Relaxed structures: Ag2Ga2STe3

The Ga and Ag atoms of Ag2Ga2STe3 were arranged in different patterns on the sites that they share. All patterns used one cell of 16 atoms with 8 of these sites, and the atoms and the lattice relaxed.

Ag2Ga2STe3 (P1), relaxed in r2SCAN (VASP):
16
Lattice="-6.5186 -3.139 -0.0011 -3.7701 3.1394 -5.4953 2.7479 -6.2764 -5.4922" pbc="T T T"
Ag -2.941 -3.148 -10.082
Te -5.018 -4.897 -9.545
Ga -7.043 -3.373 -8.873
S -2.396 -1.468 -8.242
Ga -4.27 -6.517 -7.61
Ga -4.27 -0.239 -7.611
Te 0.225 -4.897 -6.933
Te -6.294 -1.759 -6.935
Ag -1.85 -3.145 -6.399
Te -3.769 -5.019 -5.495
Te -3.769 1.259 -5.496
Ag -5.689 -3.149 -4.589
Te -1.248 -1.759 -4.051
Ga -3.273 -0.235 -3.379
S -5.144 -1.469 -2.749
Ag -4.599 -3.146 -0.906

Ag2Ga2STe3 (P1), relaxed in PBEsol (VASP):
16
Lattice="-6.5134 -3.0867 -0.0419 -3.8011 3.0863 -5.4603 2.7116 -6.1725 -5.4182" pbc="T T T"
Ag -2.999 -3.093 -9.994
Te -5.055 -4.814 -9.509
Ga -7.089 -3.323 -8.821
S -2.445 -1.486 -8.17
Ga -4.316 -6.411 -7.561
Ga -4.315 -0.238 -7.561
Te -6.35 -1.728 -6.871
Te 0.163 -4.814 -6.828
Ag -1.892 -3.091 -6.345
Te -3.801 -4.899 -5.461
Te -3.801 1.274 -5.461
Ag -5.711 -3.093 -4.575
Te -1.253 -1.728 -4.049
Ga -3.287 -0.236 -3.36
S -5.157 -1.486 -2.752
Ag -4.604 -3.092 -0.926

Ag2Ga2STe3 (P1), P1 order with 67% unlike pairs, relaxed in r2SCAN (VASP):
16
Lattice="-6.586 -2.9936 0.1279 -3.7749 3.1488 -5.4859 2.956 -6.1396 -5.5383" pbc="T T T"
Ga -2.826 -3.009 -10.178
Te -4.845 -4.54 -9.51
Ga -6.969 -3.162 -8.792
S -2.169 -1.588 -8.455
Ag -4.121 -0.205 -7.571
Ag -4.049 -6.346 -7.534
Te 0.313 -4.782 -6.844
Te -6.346 -1.635 -6.754
Ag -1.757 -2.974 -6.353
Te -3.763 -4.658 -5.282
Te -3.836 1.483 -5.32
Ga -5.71 -3.01 -4.602
Te -1.142 -1.547 -4.062
Ga -3.266 -0.17 -3.344
S -5.052 -1.59 -2.879
Ag -4.64 -2.975 -0.777

Ag2Ga2STe3 (P1), P1 order with 67% unlike pairs, relaxed in PBEsol (VASP):
16
Lattice="-6.5742 -2.9549 0.0749 -3.8098 3.1044 -5.4444 2.9067 -6.0577 -5.4464" pbc="T T T"
Ga -2.904 -2.97 -10.07
Te -4.911 -4.517 -9.431
Ga -7.023 -3.124 -8.727
S -2.249 -1.569 -8.327
Ag -4.097 -6.263 -7.474
Ag -4.168 -0.205 -7.51
Te 0.261 -4.682 -6.756
Te -6.384 -1.579 -6.718
Ag -1.807 -2.936 -6.29
Te -3.782 -4.599 -5.278
Te -3.853 1.459 -5.314
Ga -5.739 -2.971 -4.587
Te -1.173 -1.563 -4.023
Ga -3.284 -0.17 -3.319
S -5.085 -1.57 -2.845
Ag -4.642 -2.937 -0.808

Ag2Ga2STe3 (P1), P1 order with 58% unlike pairs, relaxed in PBEsol (VASP):
16
Lattice="-6.706 -3.0217 -0.1308 -3.9934 3.0323 -5.4662 2.7422 -6.0958 -5.3683" pbc="T T T"
Ag -3.192 -3.021 -9.958
Te -5.28 -4.705 -9.622
Ga -7.293 -3.375 -8.66
S -2.423 -1.709 -8.044
Ga -4.473 -6.198 -7.654
Ag -4.466 -0.439 -7.598
Te -6.748 -1.648 -6.902
Te 0.126 -4.709 -6.783
Ga -1.919 -3.038 -6.216
Te -4.121 1.318 -5.549
Te -3.911 -4.774 -5.447
Ag -5.998 -3.058 -4.71
Te -1.416 -1.698 -4.007
Ga -3.552 -0.149 -3.546
S -5.398 -1.448 -2.832
Ag -4.868 -3.045 -1.001

Ag2Ga2STe3 (Pm), P1 order with 50% unlike pairs, relaxed in PBEsol (VASP):
{"group": "Pm", "cell": {"a": 7.363, "b": 8.628, "c": 7.456, "beta": 109.61}, "sites": [["Ag", "1a", 0.2757, 0, 0.0302], ["Ag", "1b", 0.2025, 0.5, 0.9757], ["Ag", "2c", 0.2749, 0.2297, 0.4861], ["Ga", "1a", 0.7132, 0, 0.4784], ["Ga", "1b", 0.7284, 0.5, 0.5042], ["Ga", "2c", 0.7182, 0.2674, 0.9739], ["S", "1a", 0.3925, 0, 0.3745], ["S", "1b", 0.8414, 0.5, 0.8579], ["Te", "1a", 0.8703, 0, 0.8698], ["Te", "1b", 0.3619, 0.5, 0.3602], ["Te", "2c", 0.352, 0.2515, 0.8608], ["Te", "2c", 0.8754, 0.2508, 0.3673]]}
